Relaxed structures from a DFT study of Ti(CH3)Cp adsorbed on N/Ti-terminated TiN(100)

They can include metastable forms and reference structures, such as a clean host or a free molecule. Learned potentials proposed many of the starting structures, and made any amorphous part.

A slab (C6H8N48Ti49), relaxed in rev-vdW-DF2 with the first 48 atoms held:
111
Lattice="10.7848 0 0 -4.148 9.9552 0 0 0 25" pbc="T T F"
N 0.01 0 6
Ti 2.084 0.415 6
N 4.158 0.83 6
Ti 6.232 1.244 6
N 8.306 1.659 6
Ti -0.405 2.074 6
N 1.669 2.489 6
Ti 3.743 2.904 6
N 5.817 3.318 6
Ti 7.891 3.733 6
N -0.82 4.148 6
Ti 1.254 4.563 6
N 3.328 4.978 6
Ti 5.402 5.392 6
N 7.476 5.807 6
Ti -1.234 6.222 6
N 0.84 6.637 6
Ti 2.914 7.052 6
N 4.988 7.466 6
Ti 7.062 7.881 6
N -1.649 8.296 6
Ti 0.425 8.711 6
N 2.499 9.126 6
Ti 4.573 9.54 6
Ti 0.01 0 8.115
N 2.084 0.415 8.115
Ti 4.158 0.83 8.115
N 6.232 1.244 8.115
Ti 8.306 1.659 8.115
N -0.405 2.074 8.115
Ti 1.669 2.489 8.115
N 3.743 2.904 8.115
Ti 5.817 3.318 8.115
N 7.891 3.733 8.115
Ti -0.82 4.148 8.115
N 1.254 4.563 8.115
Ti 3.328 4.978 8.115
N 5.402 5.392 8.115
Ti 7.476 5.807 8.115
N -1.234 6.222 8.115
Ti 0.84 6.637 8.115
N 2.914 7.052 8.115
Ti 4.988 7.466 8.115
N 7.062 7.881 8.115
Ti -1.649 8.296 8.115
N 0.425 8.711 8.115
Ti 2.499 9.126 8.115
N 4.573 9.54 8.115
N 0.016 0.003 10.246
Ti 6.207 1.236 10.222
N 8.305 1.659 10.238
Ti -0.382 2.062 10.229
Ti 3.733 2.878 10.227
N 5.815 3.318 10.237
Ti 7.897 3.733 10.209
N -0.82 4.146 10.241
Ti 1.254 4.552 10.218
N 3.329 4.975 10.239
Ti 5.402 5.394 10.209
N 7.476 5.808 10.239
Ti -1.235 6.23 10.218
N 0.84 6.64 10.242
Ti 2.909 7.054 10.21
N 4.988 7.466 10.236
Ti 7.071 7.898 10.229
Ti 0.403 8.732 10.229
N 2.497 9.126 10.239
Ti 4.587 9.543 10.222
Ti 2.089 0.416 10.334
N 4.152 0.827 10.251
N 1.671 2.486 10.256
N -1.649 8.299 10.255
Ti 8.296 1.677 12.219
Ti 5.818 3.335 12.223
Ti -0.835 4.152 12.232
Ti 3.342 4.989 12.23
Ti 7.462 5.796 12.229
Ti 0.856 6.632 12.233
Ti 4.984 7.447 12.223
Ti 2.506 9.111 12.223
Ti 1.658 2.578 12.301
Ti -1.63 8.207 12.299
Ti 6.585 9.943 12.303
N 2.081 0.413 12.389
Ti 4.207 0.84 12.366
N 6.259 1.252 12.351
N -0.425 2.089 12.374
N 3.754 2.93 12.371
N 7.888 3.734 12.38
N 1.254 4.575 12.394
N 5.402 5.392 12.382
N -1.234 6.209 12.395
N 2.916 7.05 12.379
N 7.047 7.859 12.374
N 0.442 8.691 12.372
N 4.554 9.535 12.366
Ti 2.127 0.418 14.32
H 5.202 1.026 14.4
H 5.678 9.802 14.401
C 4.188 0.83 14.792
C 10.741 0.007 14.983
H 7.316 7.861 15.346
H 3.946 1.698 15.44
H -0.111 2.221 15.397
H 0.138 9.883 15.431
C 0.34 1.252 15.592
C -3.393 8.922 15.568
C -2.554 9.524 16.536
C 1.34 0.962 16.553
H -1.8 9.009 17.129
H 1.866 1.695 17.161

A slab (C6H8N48Ti49), relaxed in rev-vdW-DF2 with the first 48 atoms held:
111
Lattice="10.7848 0 0 -4.148 9.9552 0 0 0 25" pbc="T T F"
N 0.01 0 6
Ti 2.084 0.415 6
N 4.158 0.83 6
Ti 6.232 1.244 6
N 8.306 1.659 6
Ti -0.405 2.074 6
N 1.669 2.489 6
Ti 3.743 2.904 6
N 5.817 3.318 6
Ti 7.891 3.733 6
N -0.82 4.148 6
Ti 1.254 4.563 6
N 3.328 4.978 6
Ti 5.402 5.392 6
N 7.476 5.807 6
Ti -1.234 6.222 6
N 0.84 6.637 6
Ti 2.914 7.052 6
N 4.988 7.466 6
Ti 7.062 7.881 6
N -1.649 8.296 6
Ti 0.425 8.711 6
N 2.499 9.126 6
Ti 4.573 9.54 6
Ti 0.01 0 8.115
N 2.084 0.415 8.115
Ti 4.158 0.83 8.115
N 6.232 1.244 8.115
Ti 8.306 1.659 8.115
N -0.405 2.074 8.115
Ti 1.669 2.489 8.115
N 3.743 2.904 8.115
Ti 5.817 3.318 8.115
N 7.891 3.733 8.115
Ti -0.82 4.148 8.115
N 1.254 4.563 8.115
Ti 3.328 4.978 8.115
N 5.402 5.392 8.115
Ti 7.476 5.807 8.115
N -1.234 6.222 8.115
Ti 0.84 6.637 8.115
N 2.914 7.052 8.115
Ti 4.988 7.466 8.115
N 7.062 7.881 8.115
Ti -1.649 8.296 8.115
N 0.425 8.711 8.115
Ti 2.499 9.126 8.115
N 4.573 9.54 8.115
Ti 2.076 0.43 10.213
N 4.167 0.823 10.228
Ti 6.247 1.243 10.213
N 1.675 2.485 10.232
Ti 3.726 2.905 10.212
N 5.813 3.317 10.234
Ti 7.893 3.728 10.202
N -0.825 4.151 10.219
Ti 5.385 5.394 10.213
N 7.464 5.815 10.223
Ti -1.229 6.223 10.201
Ti 2.903 7.041 10.223
N 4.981 7.471 10.241
Ti 7.054 7.896 10.213
N -1.65 8.3 10.235
Ti 0.432 8.696 10.214
N 2.503 9.123 10.24
Ti 4.579 9.553 10.222
N 0.011 0.015 10.264
N 8.319 1.667 10.258
Ti -0.376 2.106 10.317
Ti 1.235 4.524 10.317
N 3.315 4.971 10.263
N 0.837 6.622 10.256
Ti 4.215 0.791 12.21
Ti 5.815 3.32 12.218
Ti -0.956 4.237 12.238
Ti 7.423 5.845 12.205
Ti 4.972 7.477 12.234
Ti -1.653 8.297 12.218
Ti 2.511 9.118 12.233
N 2.111 0.367 12.331
Ti 8.282 1.65 12.255
Ti 1.805 2.396 12.316
N 3.797 2.896 12.33
N 7.848 3.752 12.348
Ti 3.352 4.988 12.263
Ti 0.838 6.663 12.254
Ti -4.14 9.933 12.263
N 6.248 1.244 12.386
N 5.385 5.397 12.386
N -1.271 6.251 12.354
N 2.904 7.042 12.399
N 7.05 7.896 12.384
N 0.431 8.695 12.388
N 4.578 9.553 12.399
N 1.205 4.506 12.549
N -0.369 2.145 12.555
Ti 0.401 3.37 14.212
H 2.961 1.616 14.284
H 8.44 4.824 14.586
C 2.145 2.164 14.777
C -1.478 4.478 15.14
H -0.146 6.277 15.202
H 1.633 1.411 15.407
H 2.645 2.887 15.448
C -0.344 5.254 15.516
H 8.695 2.397 15.724
C 9.416 3.21 15.788
C 0.46 4.469 16.375
C -0.172 3.21 16.546
H 1.414 4.766 16.805
H 0.211 2.381 17.137
